Relaxed structures from a DFT study of these cases:
- C on O's site with added F near the interface of amorphous SiO2 on amorphous InGaZnO4 (model 2)
- C on O's site near the interface of amorphous SiO2 on amorphous InGaZnO4 (model 2)

They can include metastable forms and reference structures, such as a clean host or a free molecule. Learned potentials proposed many of the starting structures, and made any amorphous part.

A periodic cell (CGa20In20O149Si35Zn20, charge +3, net moment 1 μB), relaxed in r2SCAN:
245
Lattice="11 0 0 0 11 0 0 0 26.7144" pbc="T T T"
O 7.044 1.414 0.042
In 8.471 5.831 0.089
O 3.531 8.992 0.127
O 7.323 3.911 0.52
Zn 10.757 3.484 0.629
O 6.745 6.918 0.731
O 9.668 10.441 0.763
Zn 5.872 0.176 0.858
O 6.75 9.474 0.853
Ga 2.562 10.446 1.056
Zn 2.711 7.492 1.201
O 9.774 7.701 1.169
O 4.221 0.052 1.744
Zn 2.413 2.498 1.665
O 4.005 6.168 1.661
O 1.429 9.146 1.777
O 1.1 4.035 2.017
Zn 10.574 0.566 2.101
O 1.552 0.823 2.14
O 9.784 2.414 2.051
O 9.137 5.303 2.07
In 8.503 9.118 2.098
Zn 10.795 6.498 2.266
In 7.989 3.455 2.532
In 5.761 6.63 2.556
O 1.552 6.791 2.909
O 3.564 3.225 2.961
In 2.872 5.16 3.127
O 6.669 1.972 3.176
O 7.532 7.638 3.405
Ga 4.629 10.244 3.407
O 9.113 10.724 3.355
O 6.841 5.062 3.626
Ga 1.686 8.542 3.583
O 3.604 8.732 3.645
In 0.076 3.361 3.705
O 6.446 10.194 3.686
Ga 8.585 5.988 3.797
Zn 4.909 2.324 3.926
Ga 7.563 0.634 4.077
Zn 1.968 0.684 4.093
O 10.143 6.798 4.348
O 3.891 0.593 4.437
O 9.241 4.089 4.382
O 4.504 6.234 4.391
O 0.969 9.949 4.571
O 0.458 1.667 4.791
Zn 10.14 0.029 5.032
O 1.689 4.585 5.01
Zn 6.972 8.703 5.043
Ga 5.839 5.177 5.277
O 8.611 1.328 5.427
Ga 3.806 7.711 5.405
O 4.721 3.616 5.532
O 1.874 7.756 5.507
In 0.408 6.217 5.896
O 5.1 9.041 5.9
Ga 2.897 3.59 6.058
O 6.764 6.758 6.054
O 8.338 9.625 6.107
In 9.059 3.204 6.317
O 6.094 1.025 6.378
Ga 1.12 9.409 6.436
In 4.267 0.091 6.49
O 2.645 1.789 6.495
O 7.114 4.237 6.471
O 10.952 10.875 6.84
Ga 0.827 1.501 6.963
O 9.639 5.356 6.994
O 4.144 6.711 7.016
Zn 7.804 0.367 7.101
Zn 5.894 2.796 7.055
O 0.015 3.135 7.129
Ga 7.87 5.853 7.232
O 2.724 9.821 7.236
Zn 5.703 7.851 7.417
O 10.929 8.335 7.563
Ga 9.15 8.96 7.584
O 3.159 4.045 7.835
O 1.317 6.09 7.949
O 8.496 1.994 8.075
Ga 3.144 5.862 8.251
O 8.207 7.508 8.276
Zn 0.006 4.643 8.367
O 4.317 0.649 8.644
Zn 3.048 2.288 8.705
O 1.382 1.282 8.839
O 8.336 10.106 8.866
O 5.4 8.746 9.037
O 5.96 3.049 9.064
O 7.358 5.308 9.069
In 3.517 9.674 9.145
Ga 0.648 7.564 9.205
Ga 7.735 2.57 9.556
Ga 8.683 6.437 9.741
O 2.521 7.778 9.692
Ga 5.759 4.742 9.811
O 4.22 5.747 9.816
O 10.464 6.191 9.753
Ga 0.194 1.508 10.142
O 10.828 3.38 10.082
Zn 9.701 10.436 10.159
In 6.935 8.987 10.356
In 5.055 1.221 10.506
O 0.05 8.995 10.499
O 3.666 2.754 10.573
O 8.743 3.793 10.681
C 9.981 3.915 10.923
O 3.327 10.605 11.034
O 7.12 1.851 11.151
Ga 3.643 7.143 11.171
O 7.979 7.196 11.237
O 5.877 10.513 11.431
O 5.76 4.612 11.74
O 8.532 9.825 11.67
In 1.439 10.095 11.739
Ga 3.736 4.088 11.757
O 5.314 7.819 11.849
O 0.677 1.136 11.874
O 3.057 5.745 12.274
O 2.735 8.387 12.434
Zn 10.406 4.882 12.53
In 9.596 8.208 12.476
In 7.339 0.296 12.706
Zn 7.044 3.313 12.654
In 6.666 6.382 12.812
O 10.832 6.625 12.833
In 4.373 9.668 12.781
O 3.001 3.387 13.295
Zn 1.459 7.305 13.399
O 0.304 9.224 13.425
O 8.197 4.632 13.537
O 6.057 1.974 13.591
In 1.226 2.087 13.677
O 2.223 10.923 13.762
O 8.843 0.768 13.926
O 10.47 3.433 13.887
O 8.134 7.491 13.904
O 5.593 10.586 14.191
In 3.319 5.118 14.402
O 5.252 6.221 14.427
Si 1.081 10.11 14.581
Si 9.197 4.004 14.749
Si 5.512 1.096 14.854
O 0.048 0.211 15.146
Si 9.418 0.028 15.216
O 2.109 6.629 15.177
O 8.969 9.473 15.225
O 4.029 1.517 15.306
Si 8.153 8.101 15.421
O 1.686 2.805 15.506
O 8.261 2.99 15.562
O 4.05 8.285 15.589
Si 5.297 7.253 15.723
O 9.791 5.058 15.833
O 6.585 8.188 15.812
O 1.575 9.139 15.756
Si 2.552 7.914 16.122
O 6.453 1.231 16.162
Si 3.103 2.524 16.15
O 3.912 4.036 16.203
O 8.978 0.671 16.615
Si 7.876 1.842 16.638
O 8.852 7.285 16.596
O 5.076 6.275 16.986
Si 9.373 5.872 17.179
Si 4.647 4.804 17.502
O 2.961 2.026 17.643
O 2.565 7.665 17.687
O 5.9 3.942 17.942
O 8.212 5.095 17.98
O 7.921 2.436 18.124
O 10.555 6.194 18.222
O 0.629 0.851 18.429
Si 7.378 3.87 18.613
O 3.587 4.898 18.682
Si 1.883 1.846 18.821
O 1.285 3.266 19.292
Si 2.556 7.997 19.285
O 9.812 9.811 19.273
Si 10.773 0.099 19.6
O 2.974 9.525 19.561
Si 10.83 6.599 19.781
O 1.096 7.596 19.815
O 2.81 1.169 19.961
O 3.609 7.082 20.075
O 7.364 3.909 20.21
Si 3.75 5.488 20.201
O 9.835 1.175 20.39
O 9.636 7.464 20.46
O 0.087 5.218 20.601
Si 9.226 9.023 20.612
Si 2.501 10.707 20.573
Si 1.198 4.04 20.714
O 0.902 10.586 20.658
O 5.218 5.253 20.755
O 7.631 9.079 20.952
O 2.613 4.755 21.072
Si 6.433 4.45 21.42
Si 9.311 0.612 21.824
O 0.925 2.886 21.818
O 7.69 0.562 21.927
O 9.752 10.004 21.851
O 3.137 10.661 22.029
O 5.795 3.202 22.221
Si 7.162 10.026 22.212
O 7.258 5.446 22.348
O 5.571 9.872 22.3
O 9.976 1.511 22.991
Si 4.365 10.628 23.048
Si 0.412 2.245 23.195
O 8.78 7.391 23.348
O 9.586 4.966 23.446
O 4.932 1.062 23.525
Si 5.311 2.618 23.622
Si 8.232 5.871 23.554
O 7.777 9.728 23.7
O 1.343 1.184 24.027
O 3.946 3.336 24.188
O 0.433 3.425 24.288
O 0.939 5.95 24.276
Si 8.84 8.673 24.329
O 3.827 9.873 24.364
Si 10.763 4.858 24.517
O 6.494 2.897 24.716
O 3.216 7.288 24.783
O 10.293 9.182 24.75
O 7.559 5.667 24.981
Si 3.988 8.608 25.334
Si 2.068 6.31 25.373
O 5.57 8.275 25.397
Si 1.201 1.236 25.645
Si 3.485 3.484 25.72
O 8.164 8.223 25.771
O 2.761 4.91 25.938
O 10.263 4.878 26.085
O 10.769 1.77 26.244
O 2.387 2.317 26.264
Si 6.42 2.916 26.333
O 1.525 10.775 26.257
Si 6.722 8.236 26.49
Zn 8.979 0.972 26.572
O 1.323 7.099 26.583
In 0.036 8.931 26.644
O 4.801 3.127 26.661

A periodic cell (CGa20In20O149Si35Zn20, charge +1, net moment 1 μB), relaxed in r2SCAN:
245
Lattice="11 0 0 0 11 0 0 0 26.7144" pbc="T T T"
In 10.975 9.013 0.015
O 6.965 1.469 0.122
In 8.403 5.815 0.095
Zn 9.001 1.132 0.199
O 3.513 9.021 0.155
Zn 10.701 3.496 0.62
O 7.219 3.975 0.552
O 6.699 6.923 0.738
Zn 5.868 0.178 0.918
O 6.777 9.493 0.878
O 9.723 10.51 0.949
Ga 2.529 10.492 1.074
Zn 2.667 7.529 1.233
O 9.714 7.753 1.233
Zn 2.345 2.533 1.697
O 3.963 6.196 1.682
O 4.214 0.043 1.762
O 9.518 2.361 1.77
O 1.416 9.16 1.798
O 1.006 4.051 2.025
O 1.606 0.826 2.122
O 9.079 5.301 2.084
In 8.481 9.184 2.214
Zn 10.727 6.52 2.291
Zn 10.552 0.694 2.401
In 7.897 3.417 2.56
In 5.732 6.609 2.578
O 1.498 6.805 2.922
O 3.492 3.269 3.001
In 2.849 5.21 3.179
O 6.609 1.978 3.357
O 7.473 7.604 3.447
Ga 4.567 10.239 3.418
O 8.961 10.748 3.506
Ga 1.629 8.573 3.603
O 6.773 5.038 3.665
O 3.54 8.73 3.666
O 6.366 10.146 3.718
In 0.095 3.575 3.828
Ga 8.514 5.957 3.815
Zn 4.825 2.365 4.009
Zn 1.935 0.79 4.174
O 0.187 1.597 4.247
Ga 7.381 0.606 4.348
O 9.157 4.026 4.369
O 4.474 6.224 4.407
O 10.094 6.725 4.365
O 3.853 0.59 4.463
O 0.919 9.99 4.612
Zn 10.126 0.051 5.114
O 1.592 4.619 5.092
Zn 6.872 8.64 5.078
Ga 5.766 5.123 5.352
Ga 3.737 7.69 5.407
O 1.818 7.77 5.495
O 8.623 1.234 5.598
O 4.608 3.612 5.614
O 5.042 8.974 5.93
In 0.311 6.346 6.017
O 8.317 9.441 6.092
O 6.163 0.875 6.233
Ga 2.816 3.588 6.157
O 6.687 6.67 6.216
O 2.443 1.762 6.336
In 8.968 3.152 6.319
O 7.061 4.167 6.446
Ga 1.103 9.453 6.448
In 4.265 0.053 6.493
O 9.603 5.31 6.992
O 3.979 6.643 6.987
O 0.011 10.941 6.953
O 10.892 2.985 7.141
Zn 7.868 0.237 7.228
Zn 6.125 2.591 7.218
O 2.711 9.791 7.254
Ga 0.907 1.477 7.353
Ga 7.799 5.717 7.387
O 10.918 8.279 7.443
Zn 5.546 7.729 7.469
Ga 9.072 8.669 7.534
O 2.806 4.082 7.935
O 8.039 2.092 8.072
O 1.158 6.112 8.139
Zn 0.023 4.521 8.276
Ga 3.07 5.908 8.373
O 8.291 7.274 8.489
O 4.305 0.589 8.579
O 8.483 9.989 8.738
Zn 3.296 2.505 8.99
O 5.398 2.987 8.966
O 5.482 8.729 9.035
O 1.468 1.66 9.119
O 7.471 4.964 9.116
Ga 0.824 7.764 9.226
In 3.538 9.636 9.168
O 2.715 7.62 9.631
Ga 8.59 2.647 9.701
O 4.418 5.782 9.707
Ga 5.806 4.576 9.793
Zn 10.118 10.248 9.756
Ga 9.044 5.994 9.903
O 0.911 9.604 9.962
C 9.884 4.134 10.075
In 7.215 8.679 10.191
O 9.716 1.146 10.328
In 5.337 1.179 10.344
O 10.485 7.184 10.293
Ga 0.401 1.921 10.544
O 0.031 3.791 10.796
O 3.759 2.472 10.938
O 3.688 10.604 11.047
O 7.316 2.128 11.081
Ga 3.889 7.02 11.139
O 8.04 6.843 11.233
O 6.418 10.516 11.178
O 9.009 9.451 11.36
O 5.873 4.576 11.682
In 8.264 0.333 11.832
O 5.555 7.79 11.783
In 1.772 10.235 11.835
O 0.877 1.143 12.076
Ga 4.02 3.737 12.167
O 3.439 5.603 12.283
In 9.781 7.744 12.306
O 3 8.384 12.36
In 4.851 9.653 12.537
Zn 0.594 4.571 12.616
Zn 7.013 3.231 12.662
In 6.746 6.228 12.802
O 0.184 6.351 12.926
O 2.36 3.647 13.29
Zn 1.638 7.446 13.316
O 0.387 9.12 13.324
O 5.251 2.772 13.46
O 8.075 4.516 13.617
O 10.478 3.382 13.73
O 8.518 0.631 13.792
O 5.355 0.091 13.858
O 8.263 7.305 13.857
In 1.136 1.952 13.993
O 2.109 10.924 13.96
In 3.291 5.261 14.382
O 5.225 6.312 14.4
Si 5.18 1.516 14.547
Si 9.28 4.017 14.639
Si 0.916 10.046 14.589
O 10.798 0.165 15.032
O 9.049 9.315 15.146
Si 9.158 10.918 15.065
O 2.118 6.745 15.196
O 3.743 1.716 15.269
Si 8.15 8 15.314
O 8.638 2.892 15.589
Si 5.258 7.389 15.64
O 6.568 8.306 15.565
O 4.014 8.437 15.584
O 6.28 1.779 15.714
O 9.845 5.126 15.709
O 1.456 2.859 15.797
O 1.402 9.157 15.842
Si 2.524 8.03 16.132
O 3.776 4.202 16.225
Si 2.954 2.692 16.266
O 8.495 0.462 16.424
Si 7.723 1.879 16.428
O 8.613 7.17 16.603
O 5.062 6.441 16.944
Si 9.37 5.827 17.101
Si 4.609 4.981 17.466
O 2.614 7.762 17.698
O 3.045 2.153 17.757
O 5.878 4.126 17.857
O 8.36 4.896 17.944
O 7.659 2.339 17.973
O 10.525 6.282 18.144
O 0.663 0.926 18.461
Si 7.322 3.815 18.527
O 3.588 5.054 18.685
Si 1.911 1.926 18.878
O 1.287 3.343 19.314
Si 2.555 8.08 19.287
O 9.82 9.892 19.264
Si 10.781 0.173 19.614
O 2.956 9.613 19.567
Si 10.808 6.673 19.707
O 1.079 7.664 19.764
O 2.804 1.244 20.044
O 7.266 3.852 20.13
O 3.595 7.188 20.13
Si 3.748 5.59 20.221
O 9.827 1.24 20.395
O 9.62 7.537 20.403
O 0.069 5.303 20.548
Si 9.219 9.094 20.593
Si 2.491 10.765 20.613
Si 1.183 4.134 20.723
O 0.892 10.653 20.686
O 5.211 5.316 20.77
O 7.627 9.151 20.943
O 2.599 4.853 21.074
Si 6.424 4.458 21.382
Si 9.316 0.672 21.838
O 0.906 2.988 21.829
O 9.75 10.06 21.841
O 7.697 0.613 21.957
O 3.127 10.656 22.061
O 5.777 3.253 22.239
Si 7.171 10.072 22.232
O 7.322 5.434 22.267
O 5.578 9.931 22.317
O 9.99 1.58 22.986
Si 4.362 10.665 23.075
Si 0.421 2.318 23.212
O 8.762 7.41 23.337
O 9.603 4.994 23.426
O 4.891 1.121 23.514
Si 8.235 5.878 23.525
Si 5.28 2.672 23.642
O 7.785 9.738 23.703
O 1.355 1.244 24.016
O 3.915 3.398 24.194
O 0.461 3.5 24.297
O 0.913 6.027 24.285
Si 8.831 8.672 24.353
O 3.843 9.914 24.395
Si 10.755 4.915 24.53
O 6.448 2.916 24.751
O 3.2 7.338 24.801
O 10.278 9.169 24.795
O 7.543 5.654 24.938
Si 2.034 6.377 25.396
O 5.561 8.316 25.432
Si 3.979 8.647 25.372
Si 1.192 1.262 25.646
Si 3.435 3.534 25.728
O 8.139 8.197 25.773
O 2.713 4.963 25.94
O 10.225 4.928 26.082
O 10.775 1.814 26.203
O 1.527 10.793 26.232
O 2.367 2.354 26.259
Si 6.352 2.944 26.373
Si 6.716 8.258 26.527
O 1.287 7.157 26.6
O 4.739 3.19 26.676

A periodic cell (CGa20In20O149Si35Zn20, charge +2), relaxed in r2SCAN:
245
Lattice="11 0 0 0 11 0 0 0 26.7144" pbc="T T T"
In 10.963 9.022 0.005
In 8.401 5.826 0.087
Zn 9.004 1.157 0.21
O 6.973 1.486 0.154
O 3.516 9.021 0.156
Zn 10.723 3.513 0.595
O 7.226 3.985 0.56
O 6.686 6.919 0.729
Zn 5.856 0.175 0.889
O 6.758 9.491 0.867
O 9.711 10.526 0.952
Ga 2.526 10.487 1.065
Zn 2.655 7.528 1.215
O 9.699 7.776 1.232
Zn 2.366 2.52 1.69
O 3.932 6.185 1.679
O 4.205 0.061 1.755
O 9.566 2.399 1.82
O 1.418 9.153 1.795
O 1.038 4.058 2.003
O 1.595 0.823 2.125
O 9.083 5.319 2.096
In 8.459 9.206 2.203
Zn 10.704 6.555 2.294
Zn 10.554 0.681 2.401
In 7.899 3.434 2.563
In 5.708 6.606 2.557
O 1.467 6.8 2.95
O 3.439 3.244 3.08
In 2.812 5.2 3.16
O 6.616 2.004 3.374
O 7.441 7.618 3.422
Ga 4.565 10.244 3.401
O 8.959 10.761 3.512
Ga 1.636 8.572 3.595
In 0.051 3.546 3.745
O 6.764 5.044 3.652
O 3.547 8.724 3.662
O 6.363 10.168 3.707
Ga 8.489 5.985 3.81
Zn 4.832 2.356 4.013
Zn 1.934 0.783 4.153
O 0.204 1.605 4.299
Ga 7.383 0.625 4.358
O 9.167 4.054 4.398
O 4.457 6.2 4.398
O 10.031 6.799 4.391
O 3.844 0.584 4.465
O 0.925 9.98 4.608
Zn 6.872 8.656 5.043
Zn 10.128 0.053 5.114
O 1.524 4.59 5.133
Ga 5.774 5.126 5.34
Ga 3.745 7.672 5.395
O 1.828 7.755 5.511
O 8.636 1.249 5.613
O 4.619 3.608 5.653
O 5.042 8.964 5.923
In 0.255 6.373 6.004
Ga 2.819 3.577 6.111
O 8.289 9.463 6.09
O 6.16 0.88 6.197
O 6.728 6.665 6.173
In 8.998 3.159 6.346
O 2.451 1.768 6.379
O 7.078 4.162 6.425
Ga 1.115 9.423 6.433
In 4.277 0.032 6.478
O 4.038 6.615 6.976
O 0.006 10.892 6.955
O 9.663 5.249 7.073
Zn 7.844 0.233 7.213
Zn 6.101 2.603 7.184
Ga 7.832 5.7 7.348
O 2.703 9.81 7.266
Ga 0.931 1.39 7.376
O 10.791 2.833 7.404
Zn 5.606 7.728 7.433
O 10.904 8.264 7.429
Ga 9.068 8.686 7.514
O 2.676 4.102 7.927
Zn 0.577 4.384 8.039
O 7.966 2.071 8.077
O 1.208 6.176 8.144
Ga 3.1 5.977 8.375
O 8.289 7.273 8.446
O 4.349 0.576 8.568
O 8.463 9.981 8.738
O 5.346 3.016 8.929
Zn 3.323 2.506 8.967
O 5.491 8.697 9.016
O 1.529 1.614 9.14
O 7.443 4.985 9.087
Ga 0.818 7.784 9.23
In 3.576 9.633 9.157
O 2.724 7.654 9.645
Ga 8.508 2.575 9.705
O 4.377 5.765 9.735
Ga 5.793 4.587 9.775
Ga 9.012 6.031 9.844
Zn 10.079 10.226 9.766
O 0.873 9.608 9.974
C 9.758 4.115 10.178
In 7.201 8.681 10.189
O 9.69 1.145 10.331
O 10.474 7.165 10.269
In 5.312 1.166 10.359
Ga 0.395 1.854 10.507
O 10.927 3.815 10.58
O 3.759 2.486 10.943
O 3.686 10.604 11.039
O 7.27 2.102 11.104
O 8.035 6.853 11.209
Ga 3.882 7.029 11.159
O 6.404 10.496 11.176
O 8.999 9.45 11.364
O 5.882 4.58 11.664
O 5.55 7.793 11.786
In 1.77 10.233 11.825
In 8.228 0.308 11.866
O 0.878 1.163 12.07
Ga 4.031 3.756 12.163
O 3.453 5.611 12.317
In 9.785 7.74 12.288
O 3.005 8.395 12.368
In 4.839 9.655 12.55
Zn 6.991 3.235 12.679
In 6.76 6.237 12.789
Zn 0.714 4.624 12.903
O 0.22 6.372 12.876
O 2.387 3.644 13.33
O 0.386 9.115 13.314
Zn 1.661 7.461 13.353
O 5.237 2.835 13.505
O 8.102 4.519 13.575
O 10.484 3.37 13.718
O 5.359 0.153 13.799
O 8.545 0.647 13.8
O 8.28 7.314 13.842
O 2.114 10.908 13.94
In 1.155 1.919 14.009
In 3.392 5.26 14.417
O 5.284 6.319 14.409
Si 5.169 1.542 14.557
Si 9.274 4.01 14.629
Si 0.922 10.03 14.582
O 10.821 0.163 15.035
O 9.071 9.321 15.137
Si 9.176 10.923 15.075
O 2.157 6.727 15.193
O 3.725 1.712 15.272
Si 8.175 8.003 15.307
O 8.605 2.894 15.563
O 6.597 8.32 15.57
O 4.038 8.432 15.577
O 6.269 1.765 15.727
O 9.856 5.112 15.693
Si 5.293 7.396 15.655
O 1.449 2.866 15.795
O 1.421 9.134 15.822
Si 2.551 8.019 16.136
O 3.787 4.192 16.243
Si 2.944 2.691 16.28
O 8.508 0.469 16.425
Si 7.718 1.877 16.434
O 8.64 7.161 16.582
O 5.073 6.434 16.943
Si 9.385 5.817 17.094
Si 4.617 4.979 17.488
O 2.639 7.765 17.699
O 3.032 2.147 17.764
O 5.883 4.122 17.874
O 8.363 4.891 17.924
O 7.669 2.341 17.974
O 10.536 6.269 18.137
O 0.653 0.927 18.465
Si 7.333 3.816 18.535
O 3.583 5.062 18.691
Si 1.9 1.923 18.892
O 1.283 3.346 19.32
Si 2.56 8.082 19.293
O 9.808 9.894 19.262
Si 10.771 0.171 19.618
O 2.958 9.615 19.571
Si 10.808 6.672 19.703
O 1.078 7.666 19.747
O 2.794 1.243 20.054
O 7.282 3.861 20.136
O 3.591 7.187 20.143
Si 3.743 5.589 20.233
O 9.822 1.24 20.401
O 9.615 7.535 20.39
O 0.068 5.308 20.549
Si 9.209 9.091 20.59
Si 2.483 10.762 20.62
Si 1.178 4.136 20.729
O 0.884 10.644 20.685
O 5.21 5.306 20.765
O 7.617 9.145 20.941
O 2.596 4.85 21.083
Si 6.43 4.463 21.385
Si 9.308 0.667 21.841
O 0.895 2.992 21.836
O 9.741 10.055 21.841
O 7.689 0.609 21.957
O 3.112 10.653 22.07
O 5.792 3.259 22.25
Si 7.159 10.069 22.227
O 7.317 5.454 22.263
O 5.566 9.931 22.312
O 9.983 1.572 22.992
Si 4.355 10.669 23.074
Si 0.41 2.317 23.215
O 8.773 7.411 23.341
O 9.593 4.99 23.422
O 4.887 1.126 23.509
Si 8.231 5.884 23.522
Si 5.285 2.673 23.645
O 7.767 9.733 23.702
O 1.35 1.249 24.023
O 3.922 3.403 24.201
O 0.446 3.497 24.307
O 0.905 6.027 24.277
Si 8.823 8.679 24.348
O 3.842 9.928 24.404
Si 10.746 4.918 24.522
O 6.446 2.908 24.766
O 3.185 7.346 24.799
O 10.264 9.192 24.794
O 7.538 5.656 24.935
Si 2.022 6.38 25.388
O 5.553 8.308 25.42
Si 3.973 8.65 25.365
Si 1.19 1.267 25.648
Si 3.437 3.543 25.731
O 8.135 8.196 25.772
O 2.704 4.967 25.938
O 10.221 4.941 26.08
O 10.776 1.821 26.221
O 1.516 10.796 26.237
O 2.372 2.355 26.268
Si 6.352 2.955 26.384
Si 6.706 8.254 26.514
O 1.272 7.159 26.595
O 4.738 3.205 26.693

A periodic cell (CGa20In20O149Si35Zn20), relaxed in r2SCAN:
245
Lattice="11 0 0 0 11 0 0 0 26.7144" pbc="T T T"
In 10.994 9.003 0.025
O 6.965 1.45 0.093
In 8.404 5.804 0.098
O 3.523 9.017 0.15
Zn 9.001 1.109 0.182
O 7.218 3.963 0.541
Zn 10.682 3.488 0.668
O 6.707 6.925 0.734
O 6.806 9.496 0.884
O 9.738 10.496 0.941
Zn 5.897 0.187 0.966
Ga 2.545 10.493 1.072
Zn 2.687 7.53 1.245
O 9.739 7.736 1.234
O 9.476 2.325 1.73
Zn 2.309 2.553 1.725
O 3.992 6.201 1.681
O 4.23 0.022 1.77
O 1.428 9.164 1.794
O 1.619 0.823 2.101
O 0.962 4.04 2.091
O 9.073 5.289 2.067
In 8.511 9.167 2.223
Zn 10.751 6.474 2.283
Zn 10.55 0.708 2.394
In 7.904 3.408 2.562
In 5.756 6.614 2.588
O 3.532 3.29 2.946
O 1.526 6.806 2.893
In 2.88 5.222 3.193
O 6.603 1.955 3.322
Ga 4.574 10.229 3.434
O 7.505 7.598 3.452
O 8.962 10.752 3.496
Ga 1.628 8.563 3.605
O 6.784 5.037 3.668
O 3.539 8.728 3.663
O 6.374 10.138 3.722
Ga 8.541 5.938 3.817
Zn 4.826 2.368 3.99
In 0.142 3.582 3.975
Zn 1.938 0.762 4.155
O 0.191 1.571 4.197
Ga 7.384 0.604 4.344
O 9.153 4.014 4.344
O 10.143 6.685 4.335
O 4.496 6.247 4.409
O 3.858 0.594 4.455
O 0.914 9.987 4.603
Zn 10.112 0.059 5.113
O 1.679 4.657 5.073
Zn 6.885 8.636 5.093
Ga 5.778 5.14 5.358
Ga 3.738 7.705 5.415
O 1.817 7.777 5.484
O 8.614 1.265 5.584
O 4.625 3.62 5.576
O 5.042 8.995 5.926
In 0.313 6.36 6.049
O 8.344 9.466 6.067
Ga 2.851 3.596 6.16
O 6.689 6.705 6.209
O 6.162 0.894 6.254
O 2.474 1.767 6.319
In 8.946 3.194 6.324
Ga 1.098 9.473 6.447
In 4.255 0.084 6.502
O 7.044 4.201 6.469
O 10.985 3.083 6.838
O 9.566 5.356 6.928
O 0.016 10.979 6.93
O 3.98 6.653 6.987
Zn 7.886 0.283 7.236
Zn 6.143 2.61 7.239
O 2.714 9.789 7.238
Ga 0.887 1.546 7.287
Ga 7.801 5.777 7.411
O 10.914 8.303 7.439
Zn 5.538 7.749 7.473
Ga 9.066 8.699 7.532
O 2.862 4.082 7.927
O 8.085 2.137 8.082
O 1.148 6.103 8.098
Zn 10.92 4.464 8.28
Ga 3.053 5.91 8.363
O 8.271 7.335 8.502
O 4.274 0.599 8.589
O 8.496 10.039 8.722
Zn 3.267 2.497 8.998
O 5.41 2.981 8.981
O 5.465 8.743 9.041
O 1.404 1.721 9.062
O 7.444 5.022 9.114
Ga 0.799 7.733 9.22
In 3.51 9.634 9.165
O 2.697 7.606 9.623
Ga 8.634 2.695 9.736
O 4.403 5.779 9.704
Zn 10.139 10.284 9.744
Ga 5.798 4.582 9.793
O 0.918 9.595 9.944
C 9.954 4.136 9.992
Ga 9.056 5.891 10.014
In 7.236 8.669 10.156
In 5.341 1.18 10.34
O 10.477 7.17 10.316
O 9.724 1.149 10.354
Ga 0.403 1.983 10.548
O 3.748 2.463 10.937
O 0.094 3.778 10.894
O 3.678 10.599 11.043
O 7.308 2.119 11.084
Ga 3.871 7.011 11.129
O 6.418 10.504 11.167
O 8.027 6.853 11.253
O 9.013 9.454 11.339
O 5.857 4.574 11.688
In 8.267 0.334 11.818
O 5.531 7.774 11.783
In 1.76 10.232 11.828
O 0.899 1.141 12.056
Ga 4 3.727 12.168
O 3.422 5.6 12.279
In 9.764 7.755 12.309
O 2.975 8.379 12.354
In 4.854 9.644 12.509
Zn 7.013 3.232 12.648
Zn 0.499 4.582 12.599
In 6.726 6.23 12.803
O 0.132 6.357 13.003
O 2.373 3.642 13.317
Zn 1.613 7.44 13.294
O 0.371 9.129 13.324
O 5.257 2.746 13.454
O 8.056 4.514 13.639
O 8.481 0.575 13.801
O 10.458 3.362 13.776
O 5.329 0.062 13.864
O 8.233 7.312 13.874
In 1.134 1.96 13.971
O 2.095 10.929 13.969
In 3.268 5.267 14.371
O 5.206 6.319 14.41
Si 5.171 1.495 14.538
Si 0.901 10.051 14.588
Si 9.255 4.006 14.659
O 10.777 0.159 15.037
Si 9.143 10.894 15.077
O 2.102 6.747 15.197
O 9.05 9.291 15.204
O 3.738 1.71 15.266
Si 8.127 7.988 15.336
O 8.595 2.894 15.614
Si 5.237 7.395 15.647
O 6.549 8.312 15.594
O 3.995 8.445 15.598
O 6.259 1.74 15.724
O 9.83 5.112 15.732
O 1.442 2.828 15.807
O 1.382 9.16 15.845
Si 2.502 8.031 16.127
O 3.76 4.202 16.225
Si 2.946 2.684 16.256
O 8.489 0.452 16.436
Si 7.698 1.857 16.436
O 8.564 7.136 16.625
O 5.035 6.448 16.954
Si 9.356 5.813 17.117
Si 4.602 4.976 17.456
O 2.584 7.753 17.695
O 3.052 2.154 17.754
O 5.889 4.138 17.828
O 7.627 2.312 17.987
O 8.383 4.865 17.986
O 10.516 6.292 18.148
O 0.667 0.928 18.463
Si 7.311 3.797 18.527
O 3.604 5.032 18.698
Si 1.919 1.927 18.872
O 1.295 3.344 19.315
Si 2.546 8.076 19.279
O 9.827 9.892 19.268
Si 10.785 0.176 19.614
O 2.948 9.611 19.555
Si 10.804 6.671 19.71
O 1.077 7.661 19.779
O 2.809 1.242 20.039
O 7.229 3.833 20.13
O 3.594 7.188 20.116
Si 3.751 5.592 20.223
O 9.828 1.241 20.395
O 9.62 7.537 20.412
O 0.066 5.297 20.547
Si 9.225 9.095 20.597
Si 2.495 10.764 20.605
Si 1.185 4.134 20.724
O 0.896 10.659 20.689
O 5.209 5.338 20.798
O 7.633 9.156 20.946
O 2.597 4.861 21.077
Si 6.416 4.454 21.389
Si 9.323 0.674 21.841
O 0.912 2.984 21.828
O 9.758 10.063 21.843
O 7.704 0.614 21.964
O 3.14 10.642 22.047
O 5.757 3.252 22.238
Si 7.183 10.073 22.241
O 7.343 5.411 22.265
O 5.59 9.927 22.324
O 9.997 1.583 22.986
Si 4.365 10.657 23.074
Si 0.432 2.316 23.216
O 8.76 7.406 23.331
O 9.622 4.997 23.435
O 4.884 1.116 23.508
Si 8.247 5.87 23.526
Si 5.271 2.668 23.644
O 7.805 9.738 23.706
O 1.363 1.239 24.014
O 3.907 3.392 24.195
O 0.478 3.5 24.294
O 0.931 6.021 24.294
Si 8.845 8.663 24.356
O 3.841 9.897 24.384
Si 10.771 4.911 24.544
O 6.448 2.914 24.74
O 3.227 7.322 24.802
O 10.296 9.147 24.793
O 7.551 5.647 24.935
Si 2.055 6.371 25.403
O 5.581 8.333 25.432
Si 3.994 8.64 25.373
Si 1.196 1.258 25.649
Si 3.437 3.523 25.736
O 8.151 8.191 25.772
O 2.727 4.957 25.95
O 10.237 4.916 26.092
O 10.779 1.811 26.196
O 1.541 10.787 26.223
O 2.365 2.353 26.258
Si 6.357 2.93 26.365
Si 6.732 8.265 26.534
O 1.31 7.156 26.6
O 4.746 3.172 26.667
